Relaxed structures from a DFT study of CO adsorbed on Al/Ir-terminated IrAl(110)

They can include metastable forms and reference structures, such as a clean host or a free molecule. Learned potentials proposed many of the starting structures, and made any amorphous part.

A slab (Al32CIr32O), relaxed in rev-vdW-DF2 with the first 32 atoms held:
66
Lattice="10.4141 0 0 -3.4714 9.8185 0 0 0 22.5" pbc="T T F"
Ir 0.868 1.227 6
Al 3.471 1.227 6
Ir 6.075 1.227 6
Al 8.678 1.227 6
Al 0 3.682 6
Ir 2.603 3.682 6
Al 5.207 3.682 6
Ir 7.81 3.682 6
Ir -0.868 6.136 6
Al 1.736 6.136 6
Ir 4.339 6.136 6
Al 6.943 6.136 6
Al -1.736 8.591 6
Ir 0.868 8.591 6
Al 3.471 8.591 6
Ir 6.075 8.591 6
Al 0 0 8.126
Ir 2.603 0 8.126
Al 5.207 0 8.126
Ir 7.81 0 8.126
Ir -0.868 2.455 8.126
Al 1.736 2.455 8.126
Ir 4.339 2.455 8.126
Al 6.943 2.455 8.126
Al -1.736 4.909 8.126
Ir 0.868 4.909 8.126
Al 3.471 4.909 8.126
Ir 6.075 4.909 8.126
Ir -2.603 7.364 8.126
Al 0 7.364 8.126
Ir 2.603 7.364 8.126
Al 5.207 7.364 8.126
Ir 0.866 1.225 10.199
Ir 6.022 1.265 10.233
Ir 2.655 3.645 10.232
Ir 7.811 3.684 10.199
Ir -0.865 6.134 10.193
Ir 4.34 6.139 10.199
Ir 0.866 8.59 10.199
Ir 6.071 8.594 10.193
Al 3.456 1.206 10.29
Al 8.669 1.227 10.271
Al 0.008 3.683 10.271
Al 5.222 3.703 10.29
Al 1.737 6.128 10.271
Al 6.949 6.146 10.266
Al -1.742 8.582 10.266
Al 3.469 8.6 10.271
Ir 7.801 0.007 12.27
Ir -0.869 2.455 12.276
Ir 0.877 4.903 12.27
Ir 6.102 4.948 12.28
Ir -2.604 7.364 12.279
Ir 2.603 7.365 12.276
Ir -0.896 9.78 12.28
Al 1.696 2.442 12.473
Ir 4.338 2.455 12.501
Al 6.98 2.468 12.475
Al -1.712 4.922 12.541
Al 3.47 4.951 12.473
Al -0.004 7.337 12.541
Al 5.21 7.391 12.541
Al 1.736 9.778 12.475
Al 6.918 9.806 12.541
C 4.324 2.466 14.366
O 4.313 2.474 15.523

A slab (Al32CIr32O), relaxed in rev-vdW-DF2 with the first 32 atoms held:
66
Lattice="10.4141 0 0 -3.4714 9.8185 0 0 0 22.5" pbc="T T F"
Ir 0.868 1.227 6
Al 3.471 1.227 6
Ir 6.075 1.227 6
Al 8.678 1.227 6
Al 0 3.682 6
Ir 2.603 3.682 6
Al 5.207 3.682 6
Ir 7.81 3.682 6
Ir -0.868 6.136 6
Al 1.736 6.136 6
Ir 4.339 6.136 6
Al 6.943 6.136 6
Al -1.736 8.591 6
Ir 0.868 8.591 6
Al 3.471 8.591 6
Ir 6.075 8.591 6
Al 0 0 8.126
Ir 2.603 0 8.126
Al 5.207 0 8.126
Ir 7.81 0 8.126
Ir -0.868 2.455 8.126
Al 1.736 2.455 8.126
Ir 4.339 2.455 8.126
Al 6.943 2.455 8.126
Al -1.736 4.909 8.126
Ir 0.868 4.909 8.126
Al 3.471 4.909 8.126
Ir 6.075 4.909 8.126
Ir -2.603 7.364 8.126
Al 0 7.364 8.126
Ir 2.603 7.364 8.126
Al 5.207 7.364 8.126
Ir 0.872 1.222 10.2
Ir 6.072 1.232 10.2
Ir 2.61 3.68 10.2
Ir 7.791 3.692 10.213
Ir 4.356 6.121 10.213
Ir -0.884 6.152 10.213
Ir 0.862 8.592 10.2
Ir 6.096 8.58 10.213
Al 3.472 1.227 10.274
Al 8.679 1.227 10.257
Al 0.009 3.676 10.278
Al 5.2 3.671 10.275
Al 1.736 6.136 10.257
Al 6.943 6.136 10.285
Al -1.728 8.602 10.275
Al 3.464 8.597 10.278
Ir 7.812 0.039 12.271
Ir 9.546 2.414 12.271
Ir 4.344 2.46 12.285
Ir 0.906 4.923 12.271
Ir 2.567 7.349 12.271
Ir -0.871 9.812 12.286
Al -1.626 4.832 12.437
Ir 6.126 4.979 12.393
Ir 7.76 7.291 12.392
Al 5.099 7.44 12.437
Al 1.728 2.46 12.522
Al 1.745 9.812 12.521
Al 6.938 2.478 12.555
Al 3.497 4.912 12.555
Al -0.024 7.36 12.554
Al 6.949 9.793 12.554
C 6.949 6.136 13.915
O 6.949 6.133 15.098
